Relaxed structures from a DFT study of these cases:
- Mo on Ti's site in TiSi2 (Fddd)
- Mo on Si's site in TiSi2 (Fddd)

They can include metastable forms and reference structures, such as a clean host or a free molecule. Learned potentials proposed many of the starting structures, and made any amorphous part.

A periodic cell (MoSi128Ti63), relaxed in r2SCAN:
192
Lattice="9.5576 8.2293 8.5228 -9.5576 -8.2293 8.5228 9.5576 -8.2293 -8.5228" pbc="T T T"
Si 8.363 -8.948 -6.393
Si 4.778 -11.006 -4.258
Si 7.169 -9.564 -4.261
Ti 4.78 -8.229 -4.264
Ti 9.558 -8.224 -4.261
Si 7.168 -6.889 -4.265
Si 4.782 -5.45 -4.262
Si 9.561 -5.446 -4.257
Ti 11.946 -4.117 -4.259
Si 3.586 -13.068 -2.129
Ti 3.58 -10.283 -2.127
Si 5.973 -8.949 -2.134
Si 3.587 -7.505 -2.135
Si 8.362 -7.508 -2.13
Ti 5.975 -6.172 -2.131
Ti 10.754 -6.174 -2.129
Si 3.587 -4.834 -2.133
Si 8.361 -4.838 -2.133
Si 13.144 -4.839 -2.127
Si 5.977 -3.394 -2.134
Si 10.758 -3.394 -2.132
Ti 3.586 -2.057 -2.132
Ti 13.138 -2.06 -2.134
Si 2.386 -13.675 -0.004
Ti 0.001 -12.347 -0.002
Ti 4.771 -12.34 0.007
Si 2.397 -11.037 0.009
Si 4.777 -9.569 -0.002
Si -0.007 -9.536 0.009
Ti 2.388 -8.227 -0.002
Ti 7.165 -8.23 0
Si 4.777 -6.891 -0.004
Si 9.557 -6.894 0
Si 11.947 -5.453 0.001
Si 2.392 -5.448 -0.004
Si 7.169 -5.45 -0.001
Ti 0 -4.12 0
Ti 4.78 -4.112 -0.002
Ti 9.558 -4.114 -0.003
Si 2.39 -2.777 0
Si 7.169 -2.777 -0.004
Si 11.95 -2.779 0.002
Si -0.001 -1.338 0
Si 4.778 -1.335 -0.001
Si 9.555 -1.336 0.002
Si 14.336 -1.338 -0.004
Ti 7.167 0 0.002
Ti 16.724 -0.002 -0.002
Ti -1.19 -14.395 2.127
Si 1.195 -13.056 2.131
Si -1.2 -11.627 2.121
Si 3.589 -11.627 2.141
Mo 1.195 -10.287 2.131
Ti 5.969 -10.287 2.131
Si 8.361 -8.951 2.131
Si -1.2 -8.946 2.141
Si 3.589 -8.946 2.121
Si 1.195 -7.517 2.131
Si 5.974 -7.504 2.131
Ti -1.19 -6.178 2.134
Ti 3.579 -6.178 2.127
Ti 8.362 -6.172 2.131
Si 1.195 -4.825 2.131
Si 5.972 -4.837 2.129
Si 10.752 -4.834 2.131
Si -1.194 -3.396 2.132
Si 3.584 -3.396 2.13
Si 8.363 -3.395 2.129
Si 13.142 -3.395 2.132
Ti 1.195 -2.057 2.131
Ti 5.973 -2.057 2.131
Ti 10.752 -2.057 2.131
Ti 15.531 -2.057 2.131
Si 3.584 -0.719 2.132
Si 8.363 -0.719 2.132
Si 13.142 -0.719 2.129
Si 1.195 0.711 2.131
Si 5.972 0.722 2.133
Si 10.752 0.72 2.131
Si 15.533 0.722 2.129
Ti 8.362 2.058 2.131
Ti 13.143 2.058 2.131
Ti -2.382 -12.34 4.255
Si -4.777 -11.007 4.26
Si -0.007 -11.037 4.253
Si 4.777 -11.004 4.263
Si -2.387 -9.569 4.263
Si 7.166 -9.566 4.26
Si 2.397 -9.536 4.253
Ti -4.775 -8.23 4.262
Ti 0.001 -8.227 4.264
Ti 4.771 -8.234 4.255
Si -2.388 -6.891 4.266
Si 2.386 -6.898 4.266
Si 7.165 -6.894 4.261
Si 4.779 -5.455 4.258
Si 9.558 -5.453 4.261
Si -4.779 -5.45 4.262
Si -0.003 -5.448 4.265
Ti -2.391 -4.112 4.264
Ti 2.389 -4.12 4.262
Ti 7.167 -4.115 4.259
Ti 11.946 -4.114 4.264
Si -0.001 -2.777 4.262
Si 4.778 -2.78 4.262
Si 9.555 -2.779 4.26
Si 2.39 -1.338 4.262
Si 7.169 -1.338 4.265
Si 11.95 -1.336 4.26
Ti 4.78 -0.002 4.264
Ti 9.558 -0.001 4.264
Si 2.392 1.333 4.265
Si 7.169 1.335 4.262
Si 11.947 1.338 4.261
Si 4.777 2.776 4.266
Si 9.557 2.779 4.261
Ti 7.165 4.115 4.262
Ti 11.946 4.115 4.261
Ti -1.191 -10.283 6.388
Si 5.97 -8.95 6.388
Si -3.584 -8.949 6.395
Si 1.189 -8.95 6.391
Si -5.972 -7.508 6.391
Si -1.197 -7.505 6.396
Si 3.586 -7.506 6.39
Si 8.36 -7.51 6.39
Ti -3.586 -6.172 6.393
Ti 1.193 -6.17 6.394
Ti 5.972 -6.172 6.392
Ti 10.75 -6.174 6.39
Si -1.198 -4.834 6.394
Si 3.585 -4.836 6.393
Si 8.36 -4.839 6.388
Si -3.588 -3.394 6.396
Si 1.196 -3.393 6.393
Si 5.974 -3.395 6.389
Si 10.746 -3.394 6.393
Ti -1.196 -2.057 6.393
Ti 3.586 -2.057 6.393
Ti 8.367 -2.06 6.396
Si 1.194 -0.722 6.393
Si 5.977 -0.721 6.396
Si 10.758 -0.72 6.393
Si 3.587 0.719 6.394
Si 8.361 0.724 6.394
Ti 5.975 2.057 6.393
Ti 10.754 2.06 6.39
Si 8.362 3.394 6.391
Si 5.973 4.834 6.395
Si 10.751 4.837 6.391
Ti 8.361 6.172 6.391
Ti -7.169 -8.224 8.523
Ti 2.389 -8.23 8.52
Si -4.778 -6.889 8.526
Si 0 -6.891 8.523
Si 4.778 -6.894 8.522
Si 9.555 -6.896 8.519
Si 2.39 -5.45 8.523
Si 7.17 -5.453 8.518
Si -2.392 -5.45 8.524
Ti 0.001 -4.115 8.523
Ti 4.782 -4.114 8.523
Si -2.391 -2.778 8.524
Si 2.39 -2.778 8.523
Si 7.17 -2.775 8.521
Si -0.001 -1.336 8.523
Si 4.781 -1.337 8.524
Ti 2.389 0 8.523
Ti 7.176 -0.004 8.53
Si 4.782 1.335 8.524
Si 9.561 1.331 8.518
Si 7.168 2.774 8.526
Ti 4.78 4.114 8.525
Si 7.169 5.449 8.522
Ti -5.978 -6.166 10.657
Si -3.583 -4.839 10.654
Si 1.195 -4.836 10.654
Si 5.973 -4.839 10.653
Si -1.197 -3.393 10.653
Si 3.586 -3.393 10.654
Ti 1.195 -2.057 10.654
Ti 5.978 -2.057 10.654
Si 3.586 -0.722 10.653
Si 1.195 0.721 10.654
Si 5.973 0.725 10.654
Ti 3.585 2.057 10.654
Si 5.975 3.392 10.656
Si -0.001 -2.778 12.784
Si 2.39 -1.336 12.784
Ti 0.001 0 12.784
Si 2.39 1.336 12.784
Si 1.196 -0.722 14.914

A periodic cell (MoSi127Ti64), relaxed in r2SCAN:
192
Lattice="9.5576 8.2293 8.5228 -9.5576 -8.2293 8.5228 9.5576 -8.2293 -8.5228" pbc="T T T"
Si 8.359 -8.952 -6.353
Ti 8.356 -6.196 -6.402
Ti 4.774 -8.229 -4.257
Si 9.574 -5.479 -4.264
Ti 7.169 -4.115 -4.26
Si 7.154 -9.574 -4.24
Ti 9.524 -8.213 -4.183
Si 7.156 -6.893 -4.245
Si 3.588 -13.058 -2.133
Ti 3.584 -10.286 -2.129
Si 5.961 -8.941 -2.117
Si 3.579 -7.507 -2.128
Si 8.343 -7.487 -2.086
Ti 5.966 -6.165 -2.125
Ti 10.741 -6.16 -2.097
Si 3.584 -4.833 -2.136
Si 8.359 -4.829 -2.128
Si 13.134 -4.829 -2.124
Si 5.975 -3.392 -2.131
Si 10.748 -3.39 -2.129
Si 0.037 -15.083 -0.025
Si 2.373 -13.708 0.002
Ti 0.005 -12.334 0
Si 2.388 -11.006 -0.001
Si 0.002 -9.564 0.001
Si 4.774 -9.571 0.007
Ti 2.388 -8.232 0.001
Ti 7.161 -8.235 0.014
Si 0.003 -6.891 -0.001
Si 4.777 -6.9 0.003
Si 9.556 -6.892 0.019
Si 2.394 -5.454 -0.002
Si 7.169 -5.451 0.002
Si 11.95 -5.447 0.011
Ti 0.001 -4.099 0.002
Ti 4.784 -4.122 -0.006
Ti 9.556 -4.116 0.003
Si 2.414 -2.804 -0.028
Si 7.171 -2.779 0.002
Si 11.946 -2.773 -0.001
Si 0.041 -1.291 0.02
Si 4.793 -1.345 -0.021
Si 9.56 -1.337 -0.002
Si 14.334 -1.335 0.002
Ti 11.948 0.002 0.001
Ti 16.725 -0.007 -0.002
Si 1.195 -13.198 2.131
Si -1.182 -11.64 2.134
Si 3.572 -11.64 2.128
Ti 1.195 -10.295 2.131
Ti 5.971 -10.291 2.136
Si -1.192 -8.954 2.128
Si 3.582 -8.954 2.134
Si 8.361 -8.95 2.137
Si 1.195 -7.519 2.131
Si 5.972 -7.507 2.138
Ti -1.194 -6.178 2.13
Ti 3.584 -6.178 2.131
Ti 8.359 -6.17 2.133
Si 1.195 -4.866 2.131
Si 5.975 -4.837 2.129
Si 10.752 -4.829 2.131
Si -1.216 -3.385 2.135
Si 3.605 -3.385 2.126
Si 8.365 -3.394 2.133
Si 13.14 -3.394 2.129
Ti 1.195 -2.147 2.131
Ti 5.965 -2.05 2.129
Ti 10.752 -2.054 2.131
Ti 15.539 -2.05 2.133
Si 3.588 -0.723 2.092
Si 8.365 -0.721 2.128
Si 13.139 -0.721 2.134
Mo 1.195 0.465 2.131
Si 5.971 0.713 2.124
Si 10.752 0.721 2.131
Si 15.533 0.713 2.137
Ti 3.591 2.033 2.14
Ti 8.363 2.059 2.131
Si 2.348 -1.291 4.242
Ti 2.384 -12.334 4.262
Si 0.002 -11.006 4.263
Si 4.774 -11.008 4.259
Si -2.385 -9.571 4.255
Si 2.387 -9.564 4.26
Si 7.17 -9.567 4.268
Ti 0.001 -8.232 4.26
Ti 4.776 -8.227 4.265
Ti 9.554 -8.224 4.254
Si -2.388 -6.9 4.259
Si 2.387 -6.891 4.262
Si 7.169 -6.893 4.262
Si -0.004 -5.454 4.263
Si 4.779 -5.449 4.26
Si 9.555 -5.447 4.251
Ti -2.395 -4.122 4.267
Ti 2.388 -4.099 4.259
Ti 7.167 -4.114 4.261
Ti 11.948 -4.116 4.258
Si -0.025 -2.804 4.289
Si 4.788 -2.789 4.264
Si 9.558 -2.773 4.262
Si 14.333 -2.779 4.259
Si 7.17 -1.335 4.259
Si 11.945 -1.337 4.263
Ti 4.779 -0.007 4.263
Ti 9.556 0.002 4.261
Si 7.165 1.338 4.26
Si 11.945 1.339 4.262
Si 2.352 1.375 4.287
Si 4.769 2.772 4.272
Si 9.556 2.78 4.261
Si 14.335 2.779 4.258
Ti 7.166 4.113 4.262
Si -5.953 -7.487 6.347
Ti -5.969 -10.284 6.373
Ti -1.194 -10.286 6.391
Ti 3.583 -10.286 6.39
Si -3.572 -8.941 6.379
Si 1.196 -8.948 6.392
Si 5.972 -8.947 6.396
Si -1.19 -7.507 6.39
Si 3.585 -7.505 6.395
Si 8.376 -7.5 6.396
Ti -3.576 -6.165 6.386
Ti 1.197 -6.169 6.393
Ti 5.978 -6.172 6.391
Ti 10.763 -6.16 6.359
Si -1.194 -4.833 6.397
Si 3.582 -4.831 6.39
Si 8.371 -4.829 6.385
Si -3.586 -3.392 6.392
Si 1.196 -3.387 6.397
Si 5.976 -3.393 6.393
Si 10.757 -3.39 6.39
Ti -1.199 -2.055 6.411
Ti 8.364 -2.057 6.394
Ti 3.576 -2.044 6.376
Si 1.197 -0.718 6.424
Si 5.975 -0.718 6.388
Si 10.751 -0.719 6.392
Si 3.571 0.729 6.389
Si 8.362 0.724 6.389
Ti 5.969 2.057 6.393
Ti 10.75 2.061 6.391
Si 8.365 3.398 6.395
Si 5.971 4.836 6.391
Si 10.751 4.842 6.387
Ti 8.371 6.186 6.408
Ti -7.135 -8.213 8.444
Ti -2.385 -8.229 8.519
Si -4.767 -6.893 8.507
Si 0.002 -6.891 8.523
Si 4.782 -6.891 8.525
Si -2.388 -5.45 8.526
Si 7.178 -5.457 8.512
Si 2.391 -5.449 8.523
Ti -4.78 -4.115 8.522
Ti 0.001 -4.111 8.525
Ti 4.781 -4.116 8.522
Si -2.395 -2.783 8.531
Si 2.396 -2.774 8.522
Si 7.173 -2.779 8.525
Si -0.003 -1.336 8.537
Si 4.777 -1.337 8.516
Ti 2.393 0.005 8.53
Ti 7.171 0.002 8.519
Si 4.778 1.337 8.523
Si 7.167 2.78 8.524
Ti 4.78 4.116 8.523
Si 7.159 5.44 8.521
Si 5.985 -4.846 10.647
Ti 5.976 -2.062 10.648
Si 3.586 -0.721 10.647
Si 5.975 0.722 10.646
Ti 3.584 -6.17 10.653
Si -3.596 -4.846 10.66
Si 1.195 -4.837 10.654
Si -1.198 -3.397 10.656
Si 3.588 -3.397 10.651
Ti 1.195 -2.061 10.654
Si 1.195 0.715 10.654
Ti 3.588 2.059 10.651
Si 5.972 3.392 10.656
Ti 2.389 -4.111 12.782
Si -0.006 -2.774 12.785
Si 4.784 -2.783 12.776
Si 2.392 -1.336 12.77
Ti 4.786 -0.006 12.77
Si 2.391 1.337 12.765
Si 4.778 2.778 12.782
Si 1.192 -0.718 14.883
